Relaxed surfaces of ZnS (P63mc)

Miller indices refer to the conventional cell with roughly a = 3.8 Å, c = 6.2 Å. A slab's termination, or an adsorbate's site, needn't be the most stable one. Unless it was free, the lattice is the bulk crystal's, which may come from another functional.

A (11-20) slab (14 S and 14 Zn atoms), relaxed in r2SCAN+rVV10:
28
Lattice="6.2239 0 0 0 6.5659 0 0 0 25.3124" pbc="T T F"
S 5.448 2.1 6.842
S 2.336 4.465 6.842
Zn 3.322 2.529 7.391
Zn 0.21 4.037 7.391
Zn 6.173 1.102 8.787
Zn 3.061 5.464 8.787
S 2.295 1.103 8.863
S 5.407 5.463 8.863
S 5.407 2.177 10.743
S 2.295 4.389 10.743
Zn 3.073 2.191 10.779
Zn 6.185 4.375 10.779
S 2.284 1.092 12.656
Zn 6.177 1.102 12.656
Zn 3.065 5.464 12.656
S 5.396 5.474 12.656
Zn 3.073 2.191 14.533
Zn 6.185 4.375 14.533
S 5.407 2.177 14.57
S 2.295 4.389 14.57
S 2.295 1.103 16.45
S 5.407 5.463 16.45
Zn 6.173 1.102 16.526
Zn 3.061 5.464 16.526
Zn 3.322 2.529 17.922
Zn 0.21 4.037 17.922
S 5.448 2.1 18.47
S 2.336 4.465 18.47

A (10-10) slab (10 S and 10 Zn atoms), relaxed in r2SCAN+rVV10:
20
Lattice="3.7908 0 0 0 6.2239 0 0 0 28.166" pbc="T T F"
S 1.895 2.395 6.811
Zn 1.895 0.302 7.482
Zn 0 3.026 7.95
S 0 5.407 8.076
S 0 2.299 10.214
Zn 0 6.196 10.301
Zn 1.895 3.058 11.318
S 1.895 5.394 11.367
S 1.895 2.289 13.519
Zn 1.895 6.186 13.557
Zn 0 3.074 14.609
S 0 5.401 14.647
S 0 2.282 16.799
Zn 0 6.17 16.848
Zn 1.895 3.084 17.865
S 1.895 5.411 17.952
S 1.895 2.295 20.09
Zn 1.895 6.138 20.216
Zn 0 3.414 20.684
S 0 5.507 21.355

A (21-30) slab (18 S and 18 Zn atoms), relaxed in r2SCAN+rVV10:
36
Lattice="6.2239 0 0 0 10.0295 0 0 0 24.2803" pbc="T T F"
S 2.339 7.933 6.834
S 5.439 5.622 7.286
Zn 0.225 7.613 7.465
Zn 3.313 6.145 7.759
S 2.346 1.504 8.032
Zn 3.005 9.388 8.504
S 5.384 9.295 8.625
Zn 0.249 1.262 8.683
Zn 6.175 4.998 9.372
S 2.293 5 9.461
Zn 3.054 2.796 9.776
S 5.396 2.855 9.89
S 2.281 8.602 10.639
Zn 6.169 8.577 10.742
S 5.389 6.418 11.085
Zn 3.051 6.453 11.127
S 2.281 2.153 11.904
Zn 6.17 2.162 11.988
Zn 3.058 10.017 12.292
S 5.393 10.026 12.376
Zn 6.163 5.726 13.154
S 2.277 5.76 13.195
Zn 3.057 3.602 13.538
S 5.393 3.577 13.642
S 2.284 9.323 14.39
Zn 6.166 9.382 14.504
S 5.405 7.178 14.819
Zn 3.063 7.18 14.908
Zn 3.361 0.887 15.597
S 2.272 2.883 15.655
Zn 6.117 2.791 15.777
S 5.458 0.645 16.249
Zn 0.201 6.034 16.521
Zn 3.337 4.565 16.816
S 2.327 6.557 16.995
S 5.451 4.246 17.446

A (10-10) slab (14 S and 14 Zn atoms), relaxed in r2SCAN+rVV10 with the first 8 atoms held:
28
Lattice="3.7908 0 0 0 6.2239 0 0 0 34.7319" pbc="T T F"
Zn 0 3.115 14.63
S 0 5.443 14.63
Zn 0 0.003 16.819
S 0 2.331 16.819
Zn 1.895 3.115 17.913
S 1.895 5.443 17.913
Zn 1.895 0.003 20.102
S 1.895 2.331 20.102
S 1.895 2.446 6.817
Zn 1.895 0.349 7.479
Zn 0 3.074 7.956
S 0 5.456 8.073
S 0 2.347 10.221
Zn 0 0.021 10.297
Zn 1.895 3.104 11.327
S 1.895 5.441 11.36
Zn 1.895 0.011 13.546
S 1.895 2.336 13.529
Zn 0 3.123 21.186
S 0 5.448 21.203
S 0 2.329 23.371
Zn 0 6.216 23.405
Zn 1.895 3.133 24.435
S 1.895 5.459 24.511
S 1.895 2.344 26.659
Zn 1.895 6.186 26.775
Zn 0 3.461 27.253
S 0 5.557 27.915

A (11-20) slab (20 S and 20 Zn atoms), relaxed in r2SCAN+rVV10 with the first 16 atoms held:
40
Lattice="6.2239 0 0 0 6.5659 0 0 0 30.9986" pbc="T T F"
Zn 0.003 1.094 12.656
S 2.331 1.094 12.656
Zn 3.115 5.472 12.656
S 5.443 5.472 12.656
Zn 3.115 2.189 14.552
S 5.443 2.189 14.552
Zn 0.003 4.377 14.552
S 2.331 4.377 14.552
Zn 0.003 1.094 16.447
S 2.331 1.094 16.447
Zn 3.115 5.472 16.447
S 5.443 5.472 16.447
Zn 3.115 2.189 18.342
S 5.443 2.189 18.342
Zn 0.003 4.377 18.342
S 2.331 4.377 18.342
S 5.496 2.1 6.842
S 2.384 4.465 6.842
Zn 3.37 2.529 7.391
Zn 0.258 4.036 7.391
Zn 6.221 1.102 8.787
Zn 3.109 5.464 8.787
S 2.344 1.104 8.864
S 5.456 5.462 8.864
S 5.456 2.175 10.743
S 2.344 4.391 10.743
Zn 3.122 2.194 10.779
Zn 0.01 4.372 10.779
Zn 0.01 1.089 20.22
Zn 3.122 5.477 20.22
S 2.344 1.108 20.255
S 5.456 5.457 20.255
S 5.456 2.179 22.135
S 2.344 4.387 22.135
Zn 3.109 2.181 22.212
Zn 6.221 4.385 22.212
Zn 0.258 0.753 23.607
Zn 3.37 5.812 23.607
S 2.384 1.183 24.157
S 5.496 5.383 24.157

A (21-30) slab (28 S and 28 Zn atoms), relaxed in r2SCAN+rVV10 with the first 20 atoms held:
56
Lattice="6.2239 0 0 0 10.0295 0 0 0 30.4844" pbc="T T F"
Zn 3.115 0 12.347
S 5.443 0 12.347
Zn 0.003 5.731 13.174
S 2.331 5.731 13.174
Zn 3.115 3.582 13.588
S 5.443 3.582 13.588
Zn 0.003 9.313 14.415
S 2.331 9.313 14.415
Zn 3.115 7.164 14.829
S 5.443 7.164 14.829
Zn 0.003 2.866 15.656
S 2.331 2.866 15.656
Zn 3.115 0.716 16.069
S 5.443 0.716 16.069
Zn 0.003 6.448 16.897
S 2.331 6.448 16.897
Zn 3.115 4.298 17.31
S 5.443 4.298 17.31
Zn 0.003 0 18.137
S 2.331 0 18.137
S 2.403 7.936 6.848
S 5.501 5.618 7.287
Zn 0.285 7.608 7.459
Zn 3.376 6.142 7.761
S 2.411 1.501 8.041
Zn 3.062 9.384 8.528
S 5.443 9.292 8.616
Zn 0.307 1.258 8.669
Zn 0.011 5.002 9.376
S 2.353 4.997 9.461
Zn 3.112 2.792 9.79
S 5.456 2.854 9.873
Zn 0.008 8.569 10.724
S 2.343 8.611 10.666
S 5.45 6.419 11.094
Zn 3.113 6.456 11.117
S 2.346 2.154 11.92
Zn 0.019 2.155 11.955
Zn 3.131 7.874 18.529
S 5.458 7.876 18.565
Zn 0.001 3.573 19.368
S 2.338 3.611 19.39
S 5.455 1.418 19.818
Zn 3.12 1.461 19.76
S 2.344 7.175 20.612
Zn 0 7.237 20.694
S 5.465 5.033 21.024
Zn 3.123 5.027 21.108
Zn 3.419 8.772 21.816
S 2.331 0.738 21.869
Zn 6.174 0.645 21.957
S 5.523 8.529 22.443
Zn 0.264 3.888 22.724
Zn 3.397 2.421 23.026
S 2.389 4.412 23.198
S 5.515 2.094 23.637
